Relaxed surfaces of Pd2Be17 (P-6m2)

Miller indices refer to the conventional cell with roughly a = 4.2 Å, c = 11.0 Å. A slab's termination, or an adsorbate's site, needn't be the most stable one. Unless it was free, the lattice is the bulk crystal's, which may come from another functional.

A (10-10) slab (51 Be and 6 Pd atoms), relaxed in r2SCAN with the first 23 atoms held:
57
Lattice="4.1882 0 0 0 10.9293 0 0 0 25.1688" pbc="T T F"
Be 0 0 10.767
Be 0 4.222 10.767
Be 2.094 5.465 10.775
Be 0 6.707 10.767
Be 1.052 1.931 11.375
Be 3.136 1.931 11.375
Be 1.052 8.998 11.375
Be 3.136 8.998 11.375
Be 2.094 0 11.976
Be 2.094 3.708 11.976
Be 2.094 7.222 11.976
Be 1.053 5.465 12.577
Be 3.135 5.465 12.577
Be 0 1.058 13.185
Be 2.094 1.931 13.179
Pd 0 3.341 13.185
Pd 0 7.588 13.185
Be 2.094 8.998 13.179
Be 0 9.871 13.185
Be 2.094 0 14.394
Be 2.094 4.222 14.394
Be 0 5.465 14.402
Be 2.094 6.707 14.394
Be 2.094 0 7.506
Be 1.045 1.883 7.707
Be 3.144 1.883 7.707
Be 1.045 9.046 7.707
Be 3.144 9.046 7.707
Be 0 3.718 8.255
Be 0 7.212 8.255
Be 0 0 8.417
Be 1.025 5.465 8.973
Be 3.163 5.465 8.973
Be 2.094 1.057 9.513
Be 0 1.99 9.54
Be 0 8.94 9.54
Be 2.094 9.873 9.513
Pd 2.094 3.363 9.582
Pd 2.094 7.566 9.582
Be 1.04 1.916 15.045
Be 3.148 1.916 15.045
Be 1.04 9.014 15.045
Be 3.148 9.014 15.045
Be 0 3.714 15.61
Be 0 7.216 15.61
Be 0 0 15.942
Be 1.065 5.465 16.171
Be 3.123 5.465 16.171
Be 2.094 1.037 16.724
Pd 2.094 3.355 16.739
Pd 2.094 7.574 16.739
Be 2.094 9.892 16.724
Be 0 2.077 16.981
Be 0 8.853 16.981
Be 0 4.33 17.746
Be 0 6.599 17.746
Be 2.094 5.465 18.024

A (10-10) slab (51 Be and 6 Pd atoms), relaxed in r2SCAN with the first 19 atoms held:
57
Lattice="4.1882 0 0 0 10.9293 0 0 0 23.9523" pbc="T T F"
Be 0 0 10.767
Be 0 4.222 10.767
Be 2.094 5.465 10.775
Be 0 6.707 10.767
Be 1.052 1.931 11.375
Be 3.136 1.931 11.375
Be 1.052 8.998 11.375
Be 3.136 8.998 11.375
Be 2.094 0 11.976
Be 2.094 3.708 11.976
Be 2.094 7.222 11.976
Be 1.053 5.465 12.577
Be 3.135 5.465 12.577
Be 0 1.058 13.185
Be 2.094 1.931 13.179
Pd 0 3.341 13.185
Pd 0 7.588 13.185
Be 2.094 8.998 13.179
Be 0 9.871 13.185
Be 0 5.465 7.103
Be 2.094 4.227 7.392
Be 2.094 6.702 7.392
Be 2.094 0 7.53
Be 1.077 1.912 7.694
Be 3.112 1.912 7.694
Be 1.077 9.017 7.694
Be 3.112 9.017 7.694
Be 0 3.692 8.167
Be 0 7.237 8.167
Be 0 0 8.349
Be 1.036 5.465 8.917
Be 3.152 5.465 8.917
Be 0 2.003 9.523
Be 0 8.926 9.523
Be 2.094 1.042 9.572
Pd 2.094 3.325 9.632
Pd 2.094 7.604 9.632
Be 2.094 9.887 9.572
Be 2.094 0 14.38
Be 2.094 4.231 14.368
Be 0 5.465 14.406
Be 2.094 6.698 14.368
Be 1.037 1.926 14.996
Be 3.152 1.926 14.996
Be 1.037 9.003 14.996
Be 3.152 9.003 14.996
Be 0 0 15.744
Be 0 3.747 15.692
Be 0 7.183 15.692
Be 1.091 5.465 16.285
Be 3.097 5.465 16.285
Be 2.094 1.017 16.627
Pd 2.094 3.306 16.575
Pd 2.094 7.623 16.575
Be 2.094 9.913 16.627
Be 0 1.938 16.873
Be 0 8.991 16.873

A (0001) slab (17 Be and 2 Pd atoms), relaxed in r2SCAN with the first 7 atoms held:
19
Lattice="4.1882 0 0 -2.0941 3.6271 0 0 0 24.1513" pbc="T T F"
Pd 0 0 10.481
Be 2.094 1.209 10.848
Be 0 2.418 11.362
Be 1.053 0.608 12.605
Be 3.135 0.608 12.605
Be 2.094 2.411 12.605
Be 0 2.418 13.847
Be 2.094 1.209 7.269
Be 0 2.418 7.337
Be 0 0 7.85
Be -1.039 1.818 9.093
Be 1.039 1.818 9.093
Be 0 3.618 9.093
Be 2.094 1.209 14.383
Pd 0 0 14.694
Be 2.094 0.003 16.189
Be 1.05 1.812 16.189
Be 3.138 1.812 16.189
Be 0 0 16.961

A (10-11) slab (51 Be and 6 Pd atoms), relaxed in r2SCAN with the first 25 atoms held:
57
Lattice="4.1882 0 0 2.0941 11.5155 0 0 0 24.4048" pbc="T T F"
Be 4.188 7.399 9.948
Be 2.094 3.661 9.995
Be 2.094 8.226 10.229
Be 4.188 4.843 10.38
Be 2.094 1.615 10.582
Be 2.094 10.235 10.895
Be 4.188 11.066 11.165
Pd 4.188 0.886 11.614
Be 1.053 3.093 11.706
Be 3.135 3.093 11.706
Be 2.094 4.95 11.689
Be 3.136 6.825 11.678
Be 5.24 6.825 11.678
Be 4.188 8.85 11.71
Be 2.094 8.469 12.857
Be 3.136 10.492 12.895
Be 5.24 10.492 12.895
Be 2.094 1.341 13.039
Pd 4.188 4.917 12.952
Be 4.188 2.518 13.438
Be 2.094 6.257 13.391
Be 4.188 7.084 13.671
Be 2.094 3.7 13.822
Be 4.188 0.472 14.025
Be 4.188 9.092 14.338
Be 4.188 2.651 7.318
Be 4.188 0.547 7.671
Be 4.188 10.927 7.753
Pd 2.094 1.955 8.188
Be 4.188 6.147 8.154
Be 3.159 8.08 8.213
Be 5.217 8.08 8.213
Be 1.031 4.219 8.267
Be 3.157 4.219 8.267
Be 2.094 10.009 8.508
Be 1.048 0.134 9.482
Be 3.141 0.134 9.482
Pd 2.094 6.057 9.486
Be 4.188 9.6 9.548
Be 4.188 2.434 9.613
Be 2.094 9.988 14.695
Pd 4.188 11.245 15.033
Be 1.042 5.665 15.11
Be 3.147 5.665 15.11
Be 2.094 7.703 15.093
Be 1.056 1.921 15.161
Be 3.133 1.921 15.161
Be 4.188 3.798 15.159
Be 4.188 7.324 16.172
Be 4.188 0.227 16.32
Pd 2.094 3.815 16.333
Be 3.154 9.312 16.366
Be 5.223 9.312 16.366
Be 4.188 5.073 16.897
Be 2.094 6.281 16.865
Be 2.094 1.429 16.953
Be 4.188 2.554 17.013

A (20-21) slab (102 Be and 12 Pd atoms), relaxed in r2SCAN with the first 51 atoms held:
114
Lattice="4.1882 0 0 2.0941 22.1575 0 0 0 26.1125" pbc="T T F"
Be 4.188 8.284 10.993
Be 3.146 19.361 11.001
Be 5.23 19.361 11.001
Be 2.094 9.144 11.141
Be 4.188 17.51 11.304
Be 4.188 3.373 11.409
Be 2.094 11.232 11.488
Be 1.052 1.014 11.634
Be 3.136 1.014 11.634
Be 2.094 4.598 11.62
Be 4.188 12.095 11.625
Be 3.148 15.679 11.609
Be 5.229 15.679 11.609
Be 4.188 5.825 11.816
Pd 2.094 13.484 11.861
Be 4.188 21.168 11.911
Be 2.094 2.668 12.518
Be 4.188 9.99 12.507
Pd 2.094 17.674 12.557
Be 1.052 7.985 12.79
Be 3.136 7.985 12.79
Be 4.188 19.066 12.782
Be 2.094 19.926 12.93
Be 2.094 6.135 13.093
Be 4.188 14.155 13.198
Be 2.094 22.014 13.277
Be 2.094 0.719 13.414
Be 1.053 4.303 13.398
Be 3.135 4.303 13.398
Be 3.136 11.796 13.423
Be 5.24 11.796 13.423
Be 2.094 15.38 13.409
Be 4.188 16.607 13.605
Pd 4.188 2.108 13.651
Be 2.094 9.792 13.7
Pd 4.188 6.299 14.346
Be 2.094 13.45 14.307
Be 4.188 20.772 14.296
Be 2.094 7.69 14.571
Be 3.136 18.767 14.579
Be 5.24 18.767 14.579
Be 4.188 8.551 14.72
Be 2.094 16.917 14.882
Be 2.094 2.78 14.987
Be 4.188 10.638 15.066
Be 1.042 0.421 15.212
Be 3.146 0.421 15.212
Be 4.188 4.004 15.198
Be 2.094 11.501 15.203
Be 3.135 15.085 15.187
Be 5.242 15.085 15.187
Be 2.094 14.546 7.333
Be 3.137 20.004 7.39
Be 5.24 20.004 7.39
Be 4.188 21.889 7.515
Be 2.094 18.112 7.632
Be 1.043 1.552 8.018
Be 3.145 1.552 8.018
Be 2.094 12.526 8.016
Be 3.127 16.247 8.013
Be 5.25 16.247 8.013
Be 4.188 11.406 8.279
Pd 4.188 13.997 8.303
Be 2.094 21.737 8.423
Be 4.188 3.279 8.857
Pd 4.188 18.225 8.986
Be 1.029 8.688 9.173
Be 3.159 8.688 9.173
Be 2.094 10.632 9.164
Be 2.094 19.599 9.184
Be 4.188 20.517 9.294
Be 4.188 6.767 9.406
Be 2.094 14.679 9.64
Be 2.094 0.445 9.662
Be 4.188 1.361 9.84
Be 1.022 4.896 9.839
Be 3.167 4.896 9.839
Be 4.188 15.95 9.784
Be 3.142 12.404 9.869
Be 5.235 12.404 9.869
Be 2.094 17.226 10.007
Pd 2.094 2.712 10.097
Be 4.188 10.391 10.256
Pd 2.094 6.895 10.746
Be 4.188 14.043 10.725
Be 2.094 21.352 10.811
Be 2.094 5.277 15.408
Pd 4.188 12.876 15.39
Be 2.094 20.531 15.791
Be 2.094 9.403 16.019
Be 4.188 2.103 16.102
Pd 4.188 17.06 16.065
Be 1.043 7.422 16.359
Be 3.145 7.422 16.359
Be 4.188 19.381 16.387
Be 2.094 18.311 16.489
Be 2.094 13.539 16.598
Be 4.188 5.594 16.678
Be 4.188 21.434 16.743
Be 2.094 15.928 16.939
Be 1.065 3.764 16.951
Be 3.123 3.764 16.951
Be 3.149 11.211 17.009
Be 5.227 11.211 17.009
Be 4.188 14.793 17.033
Be 4.188 9.218 17.133
Be 4.188 0.268 17.165
Pd 2.094 1.576 17.158
Pd 2.094 5.81 17.843
Be 2.094 8.304 17.994
Be 4.188 7.113 18.215
Be 4.188 2.387 18.31
Be 4.188 4.677 18.669
Be 2.094 3.498 18.775

A (10-12) slab (68 Be and 8 Pd atoms), relaxed in r2SCAN with the first 31 atoms held:
76
Lattice="4.1882 0 0 0 13.1177 0 0 0 26.7239" pbc="T T F"
Be 0 6.432 11.205
Be 0 10.858 11.241
Be 0 12.986 11.211
Be 0 8.713 11.261
Pd 0 2.311 11.372
Be 2.094 0.908 11.892
Pd 2.094 9.884 12.045
Be 2.094 3.488 12.147
Be 2.094 5.763 12.212
Be 0 4.213 12.635
Be 1.041 11.99 12.713
Be 3.148 11.99 12.713
Be 1.052 7.705 12.779
Be 3.136 7.705 12.779
Be 0 0.668 13.184
Be 0 9.949 13.54
Be 1.042 2.481 13.665
Be 3.146 2.481 13.665
Be 0 5.976 13.805
Be 2.094 4.426 14.227
Be 2.094 10.98 14.233
Be 2.094 6.707 14.283
Be 2.094 8.852 14.263
Pd 2.094 0.305 14.394
Be 0 12.02 14.914
Pd 0 7.878 15.067
Be 0 1.483 15.169
Be 0 3.757 15.234
Be 2.094 2.207 15.657
Be 1.053 9.984 15.735
Be 3.135 9.984 15.735
Be 0 4.612 7.257
Be 1.038 6.558 7.6
Be 3.15 6.558 7.6
Be 0 9.467 7.924
Be 2.094 2.115 8.104
Be 2.094 10.583 8.152
Be 2.094 12.711 8.247
Pd 2.094 4.394 8.397
Be 2.094 8.379 8.409
Be 0 3.04 8.959
Pd 0 11.784 9.001
Be 0 5.511 9.142
Be 0 7.719 9.294
Be 1.032 0.897 9.552
Be 3.156 0.897 9.552
Be 2.094 6.331 9.55
Be 1.047 9.708 9.781
Be 3.141 9.708 9.781
Be 2.094 2.672 10.145
Be 2.094 11.899 10.475
Be 1.05 4.497 10.626
Be 3.138 4.497 10.626
Be 2.094 7.974 10.794
Be 1.051 5.715 15.819
Be 3.138 5.715 15.819
Be 2.094 11.752 16.29
Be 2.094 7.96 16.54
Be 1.053 0.469 16.673
Be 3.135 0.469 16.673
Be 2.094 3.851 16.923
Be 0 2.427 17.17
Be 0 4.654 17.295
Be 0 6.895 17.333
Be 0 9.119 17.375
Pd 0 11.517 17.373
Be 2.094 9.942 17.84
Pd 2.094 5.841 18.027
Be 2.094 1.797 18.128
Be 2.094 12.622 18.272
Be 0 0.638 18.538
Be 1.104 7.955 18.718
Be 3.084 7.955 18.718
Be 1.04 3.644 18.861
Be 3.148 3.644 18.861
Be 0 5.625 19.168

A (20-23) slab (119 Be and 14 Pd atoms), relaxed in r2SCAN with the first 50 atoms held:
133
Lattice="4.1882 0 0 2.0941 24.4173 0 0 0 26.5134" pbc="T T F"
Be 2.094 22.262 10.998
Be 4.188 8.837 11.068
Be 4.188 14.641 11.256
Pd 2.094 1.374 11.404
Pd 2.094 18.194 11.674
Be 1.041 3.547 11.806
Be 3.148 3.547 11.806
Be 2.094 15.75 11.816
Be 4.188 10.731 12.011
Be 4.188 5.387 12.051
Be 2.094 13.642 12.109
Be 4.188 21.723 12.08
Be 1.042 7.245 12.304
Be 3.146 7.245 12.304
Be 4.188 19.458 12.297
Be 2.094 11.516 12.395
Be 4.188 16.866 12.363
Be 3.146 23.72 12.402
Be 5.23 23.72 12.402
Be 2.094 9.245 12.621
Be 2.094 20.237 12.691
Be 4.188 1.624 12.879
Pd 4.188 12.775 13.028
Pd 2.094 5.177 13.297
Be 2.094 2.734 13.44
Be 3.135 14.947 13.43
Be 5.242 14.947 13.43
Be 2.094 22.132 13.634
Be 2.094 0.625 13.733
Be 4.188 8.706 13.704
Be 2.094 16.788 13.675
Be 4.188 6.441 13.92
Be 3.136 18.646 13.928
Be 5.24 18.646 13.928
Be 4.188 3.849 13.987
Be 1.042 10.704 14.026
Be 3.146 10.704 14.026
Be 4.188 22.916 14.018
Be 4.188 20.646 14.245
Be 2.094 7.221 14.315
Be 2.094 13.025 14.503
Pd 2.094 24.175 14.651
Pd 4.188 16.577 14.921
Be 1.053 1.93 15.053
Be 3.135 1.93 15.053
Be 4.188 14.134 15.063
Be 2.094 3.771 15.299
Be 2.094 9.115 15.258
Be 2.094 20.107 15.327
Be 4.188 12.026 15.356
Be 2.094 19.976 7.311
Be 4.188 0.468 7.378
Be 2.094 3.725 7.381
Be 3.133 21.945 7.412
Be 5.244 21.945 7.412
Be 2.094 1.595 7.455
Be 4.188 23.854 7.995
Pd 4.188 2.906 8.147
Be 1.066 5.16 8.523
Be 3.122 5.16 8.523
Be 4.188 17.592 8.459
Pd 4.188 19.899 8.468
Be 2.094 7.087 8.694
Be 4.188 15.115 8.914
Be 1.067 8.989 9.049
Be 3.121 8.989 9.049
Be 2.094 11.829 9.001
Be 2.094 23.318 8.956
Be 4.188 12.991 9.084
Be 2.094 21.1 9.071
Be 1.044 0.922 9.193
Be 3.144 0.922 9.193
Be 2.094 18.62 9.193
Be 4.188 21.962 9.378
Be 2.094 3.197 9.621
Be 4.188 10.842 9.628
Pd 2.094 14.294 9.779
Pd 4.188 6.799 10.003
Be 3.126 16.573 10.044
Be 5.25 16.573 10.044
Be 4.188 4.359 10.134
Be 4.188 18.403 10.411
Be 4.188 23.743 10.405
Be 4.188 2.259 10.465
Be 2.094 10.285 10.595
Be 2.094 5.501 10.706
Be 2.094 8.038 10.656
Be 3.144 20.273 10.666
Be 5.233 20.273 10.666
Be 4.188 0.152 10.833
Be 3.142 12.326 10.813
Be 5.234 12.326 10.813
Be 1.054 5.633 15.541
Be 3.134 5.633 15.541
Be 2.094 17.808 15.519
Be 2.094 15.261 15.635
Be 4.188 9.955 15.736
Be 3.145 22.121 15.666
Be 5.232 22.121 15.666
Be 4.188 7.645 15.806
Be 4.188 18.614 15.95
Be 2.094 0.026 16.104
Pd 2.094 11.15 16.254
Pd 4.188 3.657 16.466
Be 3.133 13.299 16.683
Be 5.243 13.299 16.683
Be 4.188 1.281 16.794
Be 2.094 7.12 16.835
Be 4.188 15.151 16.951
Be 4.188 20.402 16.993
Be 2.094 23.48 17.022
Be 2.094 2.152 17.139
Be 2.094 4.833 17.222
Be 3.145 17.001 17.153
Be 5.231 17.001 17.153
Be 1.061 9.053 17.295
Be 3.128 9.053 17.295
Be 2.094 21.245 17.259
Be 4.188 6.012 17.369
Be 2.094 19.008 17.408
Be 4.188 11.458 17.591
Pd 4.188 22.514 17.837
Pd 2.094 15.004 18.119
Be 1.105 0.286 18.267
Be 3.084 0.286 18.267
Be 2.094 12.549 18.386
Be 4.188 18.497 18.425
Be 4.188 13.662 18.606
Be 4.188 16.178 18.845
Be 3.135 20.436 18.941
Be 5.242 20.436 18.941
Be 2.094 17.367 18.98
Be 2.094 22.44 18.999

A (11-23) slab (102 Be and 12 Pd atoms), relaxed in r2SCAN with the first 41 atoms held:
114
Lattice="7.2542 0 0 3.6271 12.6063 0 0 0 25.2828" pbc="T T F"
Be 6.038 0.563 10.826
Be 7.26 4.67 10.771
Be 3.633 9.063 10.881
Be 3.627 5.427 11.206
Be 2.418 1.641 11.445
Pd 7.254 10.285 11.583
Be 0.608 0.038 11.739
Be 4.235 0.045 11.728
Be 4.836 2.087 11.701
Be 5.438 4.146 11.683
Be 1.811 4.151 11.674
Be 6.045 6.345 11.734
Be 8.463 6.345 11.734
Be 5.438 8.544 11.784
Be 9.065 8.538 11.793
Be 4.836 10.603 11.766
Pd 7.254 2.405 11.884
Be 9.672 11.049 12.022
Be 3.627 7.262 12.261
Be 3.633 3.626 12.587
Be 6.038 12.126 12.641
Be 7.26 8.019 12.696
Be 7.254 4.384 13.022
Be 6.045 0.597 13.261
Pd 3.627 9.241 13.399
Be 1.209 1.043 13.517
Be 1.811 3.102 13.499
Be 5.438 3.107 13.49
Be 2.418 5.301 13.549
Be 4.836 5.301 13.549
Be 4.235 11.607 13.544
Be 5.438 7.495 13.608
Be 9.065 7.5 13.6
Be 8.463 9.559 13.581
Be 7.862 11.601 13.555
Pd 3.627 1.361 13.7
Be 6.045 10.005 13.838
Be 7.254 6.218 14.076
Be 7.26 2.583 14.402
Be 3.633 6.976 14.512
Be 9.665 11.082 14.457
Be 6.076 2.651 7.304
Be 7.303 7.487 7.675
Be 3.674 7.465 7.905
Be 4.162 2.147 7.958
Be 0.658 2.23 8.025
Be 4.822 4.14 7.957
Be 9.014 6.294 8.02
Be 9.056 8.502 8.003
Be 1.096 0.123 8.093
Be 2.361 3.819 8.111
Be 5.528 6.315 8.063
Be 5.419 10.739 8.143
Be 9.252 10.844 8.086
Pd 7.168 12.311 8.12
Be 5.595 8.474 8.182
Pd 7.229 4.485 8.355
Be 7.352 9.845 8.421
Be 6.034 0.656 8.482
Be 3.67 9.351 8.678
Be 3.614 5.651 8.908
Be 2.402 1.617 8.964
Be 7.197 6.408 9.591
Be 6.026 2.729 9.702
Be 5.433 5.119 9.826
Be 1.796 5.179 9.841
Pd 3.623 11.363 9.778
Be 0.571 1.101 9.913
Be 4.24 1.14 9.86
Be 1.208 3.111 9.889
Be 9.097 9.615 9.9
Be 8.381 11.646 9.875
Be 4.829 7.326 9.996
Be 2.413 7.379 9.963
Be 5.48 9.659 9.957
Pd 3.633 3.463 10.12
Be 7.309 8.365 10.275
Be 5.99 12.167 10.255
Be 5.978 12.081 15.049
Be 3.681 3.224 15.057
Pd 7.267 8.182 15.173
Be 1.849 1.97 15.323
Be 6.049 4.253 15.321
Be 8.474 4.3 15.285
Be 5.48 2.011 15.379
Be 5.466 6.467 15.449
Be 9.076 6.502 15.446
Be 4.166 10.53 15.396
Be 7.815 10.517 15.413
Be 8.372 12.598 15.416
Pd 7.254 0.294 15.472
Be 4.819 8.517 15.469
Be 3.58 5.193 15.611
Be 9.638 8.905 15.595
Be 7.28 6 16.396
Be 5.972 9.981 16.493
Be 7.308 2.292 16.598
Be 9.626 11.094 16.713
Be 3.736 1.758 16.853
Pd 3.658 7.026 16.892
Be 1.789 0.885 17.137
Be 2.01 3.163 17.081
Be 5.651 0.789 17.196
Be 1.918 5.317 17.215
Be 6.076 7.801 17.246
Be 4.639 11.51 17.218
Pd 7.154 11.904 17.18
Be 5.432 3.134 17.274
Be 5.443 5.355 17.297
Be 8.607 7.511 17.333
Be 3.892 9.399 17.26
Be 7.943 9.518 17.296
Be 7.329 4.163 17.378
Be 3.7 4.218 17.609
